Relaxed crystal structures

Sc2WO6 (P42/mnm), relaxed in r2SCAN+U:
{"group": "P4_2/mnm", "cell": {"a": 4.753, "c": 9.345}, "sites": [["W", "2a", 0, 0, 0], ["Sc", "4e", 0, 0, 0.3336], ["O", "4f", 0.2876, 0.2876, 0], ["O", "8j", 0.3103, 0.3103, 0.3469]]}

Sc7W3O20 (Cmmm), relaxed in r2SCAN+U:
{"group": "Cmmm", "cell": {"a": 6.76, "b": 6.713, "c": 15.664}, "sites": [["Sc", "2a", 0, 0, 0], ["Sc", "4l", 0, 0.5, 0.097], ["W", "4k", 0, 0, 0.2005], ["Sc", "4l", 0, 0.5, 0.3001], ["Sc", "4k", 0, 0, 0.3999], ["W", "2c", 0.5, 0, 0.5], ["O", "4i", 0, 0.303, 0], ["O", "8o", 0.1894, 0, 0.1118], ["O", "8n", 0, 0.2865, 0.2034], ["O", "8o", 0.1901, 0, 0.2938], ["O", "8n", 0, 0.3097, 0.409], ["O", "4h", 0.2137, 0, 0.5]]}

Sc9W4O26 (C2/m), relaxed in r2SCAN+U:
{"group": "C2/m", "cell": {"a": 5.111, "b": 38.224, "c": 4.685, "beta": 90.44}, "sites": [["Sc", "2a", 0, 0, 0], ["Sc", "4h", 0, 0.4561, 0.5], ["W", "4g", 0, 0.0782, 0], ["Sc", "4g", 0, 0.3754, 0], ["Sc", "4h", 0, 0.1501, 0.5], ["W", "4h", 0, 0.3014, 0.5], ["Sc", "4g", 0, 0.2246, 0], ["O", "4i", 0.3469, 0, 0.2645], ["O", "8j", 0.8452, 0.0426, 0.2268], ["O", "8j", 0.3107, 0.0811, 0.2295], ["O", "8j", 0.8387, 0.1147, 0.2244], ["O", "8j", 0.3383, 0.1605, 0.276], ["O", "8j", 0.81, 0.1932, 0.2802], ["O", "8j", 0.3515, 0.2312, 0.2439]]}

Sc2WO6 (P312), relaxed in r2SCAN+U:
{"group": "P312", "cell": {"a": 5.181, "c": 4.522}, "sites": [["Sc", "1a", 0, 0, 0], ["Sc", "1d", "1/3", "2/3", 0.5], ["W", "1f", "2/3", "1/3", 0.5], ["O", "6l", 0.3557, 0.0249, 0.2661]]}

Sc2WO6 (Pbcn), relaxed in r2SCAN+U:
{"group": "Pbcn", "cell": {"a": 4.732, "b": 17.072, "c": 5.143}, "sites": [["Sc", "4c", 0, 0.0572, 0.25], ["W", "4c", 0, 0.3866, 0.25], ["Sc", "4c", 0, 0.7245, 0.25], ["O", "8d", 0.2438, 0.0417, 0.6014], ["O", "8d", 0.2804, 0.1265, 0.0586], ["O", "8d", 0.2803, 0.1989, 0.5878]]}

Sc11W5O32 (P2), relaxed in r2SCAN+U:
{"group": "P2", "cell": {"a": 4.743, "b": 22.833, "c": 5.146, "beta": 90.02}, "sites": [["Sc", "1a", 0, 0, 0], ["Sc", "1a", 0, 0.248, 0], ["Sc", "1a", 0, 0.5039, 0], ["Sc", "1b", 0, 0.1632, 0.5], ["Sc", "1b", 0, 0.4141, 0.5], ["Sc", "1b", 0, 0.6644, 0.5], ["Sc", "1c", 0.5, 0.372, 0], ["Sc", "1c", 0.5, 0.6272, 0], ["Sc", "1c", 0.5, 0.8751, 0], ["Sc", "1d", 0.5, 0.038, 0.5], ["Sc", "1d", 0.5, 0.7895, 0.5], ["W", "1a", 0, 0.748, 0], ["W", "1b", 0, 0.9171, 0.5], ["W", "1c", 0.5, 0.1211, 0], ["W", "1d", 0.5, 0.2909, 0.5], ["W", "1d", 0.5, 0.5434, 0.5], ["O", "2e", 0.1938, 0.428, 0.1396], ["O", "2e", 0.2194, 0.9273, 0.1918], ["O", "2e", 0.2191, 0.9815, 0.6623], ["O", "2e", 0.2196, 0.6846, 0.1629], ["O", "2e", 0.2195, 0.7384, 0.6918], ["O", "2e", 0.2426, 0.2379, 0.6485], ["O", "2e", 0.2436, 0.1749, 0.1488], ["O", "2e", 0.2525, 0.489, 0.6466], ["O", "2e", 0.2562, 0.8019, 0.1486], ["O", "2e", 0.2562, 0.864, 0.6484], ["O", "2e", 0.2775, 0.6076, 0.6645], ["O", "2e", 0.2809, 0.0576, 0.1619], ["O", "2e", 0.2809, 0.1119, 0.6911], ["O", "2e", 0.2819, 0.5548, 0.1933], ["O", "2e", 0.2833, 0.2999, 0.1895], ["O", "2e", 0.2826, 0.356, 0.6569]]}

Sc7W3O20 (P21212), relaxed in r2SCAN+U:
{"group": "P2_12_12", "cell": {"a": 4.743, "b": 5.147, "c": 28.627}, "sites": [["Sc", "2b", 0, 0.5, 0.0189], ["Sc", "2a", 0, 0, 0.0883], ["W", "2a", 0, 0, 0.8792], ["Sc", "2b", 0, 0.5, 0.8127], ["Sc", "2b", 0, 0.5, 0.2174], ["W", "2a", 0, 0, 0.2837], ["Sc", "2a", 0, 0, 0.683], ["Sc", "2b", 0, 0.5, 0.6147], ["W", "2b", 0, 0.5, 0.4186], ["Sc", "2a", 0, 0, 0.4849], ["O", "4c", 0.1906, 0.1348, 0.0263], ["O", "4c", 0.2498, 0.6462, 0.0774], ["O", "4c", 0.2824, 0.1919, 0.1288], ["O", "4c", 0.2786, 0.6634, 0.1717], ["O", "4c", 0.2193, 0.1625, 0.2327], ["O", "4c", 0.2194, 0.6917, 0.2759], ["O", "4c", 0.2562, 0.1485, 0.3263], ["O", "4c", 0.2563, 0.6485, 0.376], ["O", "4c", 0.2193, 0.1916, 0.4264], ["O", "4c", 0.2192, 0.6623, 0.4696]]}

Sc7W3O20 (P2/c), relaxed in r2SCAN+U:
{"group": "P2/c", "cell": {"a": 4.749, "b": 28.58, "c": 5.15, "beta": 90.02}, "sites": [["Sc", "2e", 0, 0.0336, 0.25], ["W", "2f", 0.5, 0.932, 0.25], ["Sc", "2f", 0.5, 0.1325, 0.25], ["Sc", "2e", 0, 0.8335, 0.25], ["Sc", "2e", 0, 0.2378, 0.25], ["W", "2f", 0.5, 0.7307, 0.25], ["Sc", "2f", 0.5, 0.3362, 0.25], ["Sc", "2e", 0, 0.6341, 0.25], ["W", "2e", 0, 0.4326, 0.25], ["Sc", "2f", 0.5, 0.5342, 0.25], ["O", "4g", 0.2423, 0.0254, 0.8988], ["O", "4g", 0.2837, 0.0746, 0.4392], ["O", "4g", 0.283, 0.1196, 0.9067], ["O", "4g", 0.1933, 0.1768, 0.3893], ["O", "4g", 0.2524, 0.2255, 0.8965], ["O", "4g", 0.2822, 0.2781, 0.4432], ["O", "4g", 0.2776, 0.3202, 0.9144], ["O", "4g", 0.2192, 0.3816, 0.413], ["O", "4g", 0.2196, 0.4246, 0.9421], ["O", "4g", 0.2561, 0.4752, 0.3984]]}

Sc16W7O46 (C2/m), relaxed in r2SCAN+U:
{"group": "C2/m", "cell": {"a": 5.094, "b": 67.313, "c": 4.725, "beta": 89.83}, "sites": [["W", "2a", 0, 0, 0], ["Sc", "4h", 0, 0.4783, 0.5], ["Sc", "4g", 0, 0.047, 0], ["W", "4h", 0, 0.4339, 0.5], ["Sc", "4h", 0, 0.0928, 0.5], ["Sc", "4g", 0, 0.3934, 0], ["W", "4g", 0, 0.1347, 0], ["Sc", "4h", 0, 0.3517, 0.5], ["Sc", "4h", 0, 0.1788, 0.5], ["Sc", "4g", 0, 0.3067, 0], ["W", "4g", 0, 0.2209, 0], ["Sc", "4h", 0, 0.2644, 0.5], ["O", "4i", 0.2932, 0, 0.2766], ["O", "8j", 0.8282, 0.0211, 0.201], ["O", "8j", 0.3376, 0.0461, 0.2815], ["O", "8j", 0.8089, 0.0679, 0.268], ["O", "8j", 0.3371, 0.0869, 0.277], ["O", "8j", 0.8367, 0.1131, 0.2263], ["O", "8j", 0.3094, 0.131, 0.2174], ["O", "8j", 0.8538, 0.1535, 0.2475], ["O", "8j", 0.362, 0.1743, 0.3054], ["O", "8j", 0.8434, 0.199, 0.2195], ["O", "8j", 0.3124, 0.218, 0.2169], ["O", "8j", 0.8512, 0.2392, 0.2572]]}

Sc7W3O20 (P2), no spin, relaxed in r2SCAN+U:
{"group": "P2", "cell": {"a": 4.742, "b": 28.646, "c": 5.151, "beta": 90.6}, "sites": [["Sc", "1b", 0, 0.0175, 0.5], ["Sc", "1c", 0.5, 0.9807, 0], ["Sc", "1a", 0, 0.0977, 0], ["Sc", "1d", 0.5, 0.9206, 0.5], ["W", "1a", 0, 0.8834, 0], ["W", "1d", 0.5, 0.1256, 0.5], ["Sc", "1b", 0, 0.8191, 0.5], ["Sc", "1c", 0.5, 0.1941, 0], ["Sc", "1b", 0, 0.223, 0.5], ["Sc", "1c", 0.5, 0.7878, 0], ["W", "1a", 0, 0.2896, 0], ["W", "1d", 0.5, 0.7219, 0.5], ["Sc", "1a", 0, 0.6881, 0], ["Sc", "1d", 0.5, 0.3226, 0.5], ["Sc", "1b", 0, 0.6205, 0.5], ["Sc", "1c", 0.5, 0.3912, 0], ["W", "1b", 0, 0.4241, 0.5], ["W", "1c", 0.5, 0.5868, 0], ["Sc", "1a", 0, 0.4902, 0], ["Sc", "1d", 0.5, 0.5205, 0.5], ["O", "2e", 0.1252, 0.0282, 0.0879], ["O", "2e", 0.711, 0.9777, 0.3429], ["O", "2e", 0.2514, 0.0828, 0.6441], ["O", "2e", 0.7486, 0.9273, 0.8487], ["O", "2e", 0.284, 0.1348, 0.19], ["O", "2e", 0.7818, 0.8765, 0.3052], ["O", "2e", 0.2776, 0.1769, 0.6638], ["O", "2e", 0.7789, 0.833, 0.8366], ["O", "2e", 0.2195, 0.2383, 0.1647], ["O", "2e", 0.7191, 0.7725, 0.3397], ["O", "2e", 0.2194, 0.2814, 0.6939], ["O", "2e", 0.7197, 0.7294, 0.8101], ["O", "2e", 0.2567, 0.332, 0.1485], ["O", "2e", 0.7557, 0.679, 0.3515], ["O", "2e", 0.2569, 0.3811, 0.6485], ["O", "2e", 0.7557, 0.629, 0.8516], ["O", "2e", 0.2184, 0.4316, 0.1928], ["O", "2e", 0.7202, 0.5786, 0.3094], ["O", "2e", 0.22, 0.4748, 0.6636], ["O", "2e", 0.7184, 0.5355, 0.839]]}
